Relaxed crystal structures

LaNiSi (P-6m2), relaxed in r2SCAN:
{"group": "P-6m2", "cell": {"a": 4.033, "c": 4.385}, "sites": [["La", "1a", 0, 0, 0], ["Ni", "1d", "1/3", "2/3", 0.5], ["Si", "1f", "2/3", "1/3", 0.5]]}

YNiSi (P-6m2), relaxed in r2SCAN:
{"group": "P-6m2", "cell": {"a": 3.934, "c": 4.07}, "sites": [["Y", "1b", 0, 0, 0.5], ["Ni", "1c", "1/3", "2/3", 0], ["Si", "1e", "2/3", "1/3", 0]]}

YNiSi (P-6m2), relaxed in PBEsol:
{"group": "P-6m2", "cell": {"a": 4.019, "c": 3.719}, "sites": [["Y", "1a", 0, 0, 0], ["Ni", "1d", "1/3", "2/3", 0.5], ["Si", "1f", "2/3", "1/3", 0.5]]}

Sc2ZrNi3Si3 (P-6m2), relaxed in r2SCAN:
{"group": "P-6m2", "cell": {"a": 10.853, "c": 3.886}, "sites": [["Zr", "3k", 0.1902, 0.8098, 0.5], ["Sc", "3k", 0.5236, 0.4764, 0.5], ["Sc", "3k", 0.8553, 0.1447, 0.5], ["Ni", "3j", 0.0792, 0.9208, 0], ["Ni", "3j", 0.4136, 0.5864, 0], ["Ni", "3j", 0.7459, 0.2541, 0], ["Si", "1b", 0, 0, 0.5], ["Si", "1d", "1/3", "2/3", 0.5], ["Si", "1f", "2/3", "1/3", 0.5], ["Si", "6l", 0.334, 0.0007, 0]]}

Zr9Ni9Al2Si7 (P-6m2), relaxed in r2SCAN:
{"group": "P-6m2", "cell": {"a": 11.01, "c": 3.879}, "sites": [["Zr", "3k", 0.1901, 0.8099, 0.5], ["Zr", "3k", 0.5233, 0.4767, 0.5], ["Zr", "3k", 0.8587, 0.1413, 0.5], ["Ni", "3j", 0.081, 0.919, 0], ["Ni", "3j", 0.4166, 0.5834, 0], ["Ni", "3j", 0.7497, 0.2503, 0], ["Si", "1b", 0, 0, 0.5], ["Al", "1d", "1/3", "2/3", 0.5], ["Al", "1f", "2/3", "1/3", 0.5], ["Si", "6l", 0.3332, 0.0008, 0]]}

YNiSi (P-6m2), relaxed in r2SCAN:
{"group": "P-6m2", "cell": {"a": 3.937, "c": 12.168}, "sites": [["Y", "1a", 0, 0, 0], ["Y", "2g", 0, 0, 0.3336], ["Ni", "2h", "1/3", "2/3", 0.1668], ["Si", "2i", "2/3", "1/3", 0.167], ["Ni", "1f", "2/3", "1/3", 0.5], ["Si", "1d", "1/3", "2/3", 0.5]]}

Y2ZrNi3Si3 (P-6m2), relaxed in r2SCAN:
{"group": "P-6m2", "cell": {"a": 4.009, "c": 11.017}, "sites": [["Zr", "1a", 0, 0, 0], ["Y", "2g", 0, 0, 0.3247], ["Ni", "2h", "1/3", "2/3", 0.1278], ["Si", "2i", "2/3", "1/3", 0.1473], ["Ni", "1f", "2/3", "1/3", 0.5], ["Si", "1d", "1/3", "2/3", 0.5]]}

Y2ScNi3Si3 (P-6m2), relaxed in r2SCAN:
{"group": "P-6m2", "cell": {"a": 4.035, "c": 10.743}, "sites": [["Sc", "1a", 0, 0, 0], ["Y", "2g", 0, 0, 0.322], ["Ni", "2h", "1/3", "2/3", 0.1331], ["Si", "2i", "2/3", "1/3", 0.1377], ["Ni", "1f", "2/3", "1/3", 0.5], ["Si", "1d", "1/3", "2/3", 0.5]]}

ScZrNi2Si2 (P-6m2), relaxed in r2SCAN:
{"group": "P-6m2", "cell": {"a": 3.966, "c": 6.702}, "sites": [["Zr", "1a", 0, 0, 0], ["Sc", "1b", 0, 0, 0.5], ["Ni", "2h", "1/3", "2/3", 0.2104], ["Si", "2i", "2/3", "1/3", 0.2631]]}

YZrNi2Si2 (P-6m2), relaxed in r2SCAN:
{"group": "P-6m2", "cell": {"a": 3.998, "c": 7.15}, "sites": [["Zr", "1a", 0, 0, 0], ["Y", "1b", 0, 0, 0.5], ["Ni", "2h", "1/3", "2/3", 0.1943], ["Si", "2i", "2/3", "1/3", 0.2387]]}

YHfNi2Si2 (P-6m2), relaxed in r2SCAN:
{"group": "P-6m2", "cell": {"a": 3.979, "c": 7.126}, "sites": [["Hf", "1a", 0, 0, 0], ["Y", "1b", 0, 0, 0.5], ["Ni", "2h", "1/3", "2/3", 0.191], ["Si", "2i", "2/3", "1/3", 0.238]]}

YZrNi2Si2 (P21/m), relaxed in r2SCAN:
{"group": "P2_1/m", "cell": {"a": 6.834, "b": 4.051, "c": 6.992, "beta": 90.28}, "sites": [["Zr", "2e", -0.0046, 0.25, 0.7084], ["Y", "2e", 0.4931, 0.25, 0.7822], ["Ni", "2e", 0.1756, 0.25, 0.0805], ["Ni", "2e", 0.729, 0.25, 0.4211], ["Si", "2e", 0.8099, 0.25, 0.0882], ["Si", "2e", 0.2726, 0.25, 0.409]]}

YZrNi2Si2 (P63/mmc), relaxed in r2SCAN:
{"group": "P6_3/mmc", "cell": {"a": 4.017, "c": 14.178}, "sites": [["Y", "2a", 0, 0, 0], ["Zr", "2b", 0, 0, 0.25], ["Ni", "4f", "1/3", "2/3", 0.1509], ["Si", "4f", "1/3", "2/3", 0.6341]]}

YZrNi2Si2 (Pmn21), relaxed in r2SCAN:
{"group": "Pmn2_1", "cell": {"a": 4.051, "b": 6.687, "c": 7.042}, "sites": [["Zr", "2a", 0, 0.7424, 0.7], ["Y", "2a", 0, 0.2405, 0.7917], ["Ni", "2a", 0, 0.9403, 0.0711], ["Ni", "2a", 0, 0.4384, 0.4117], ["Si", "2a", 0, 0.5463, 0.0823], ["Si", "2a", 0, 0.0614, 0.398]]}
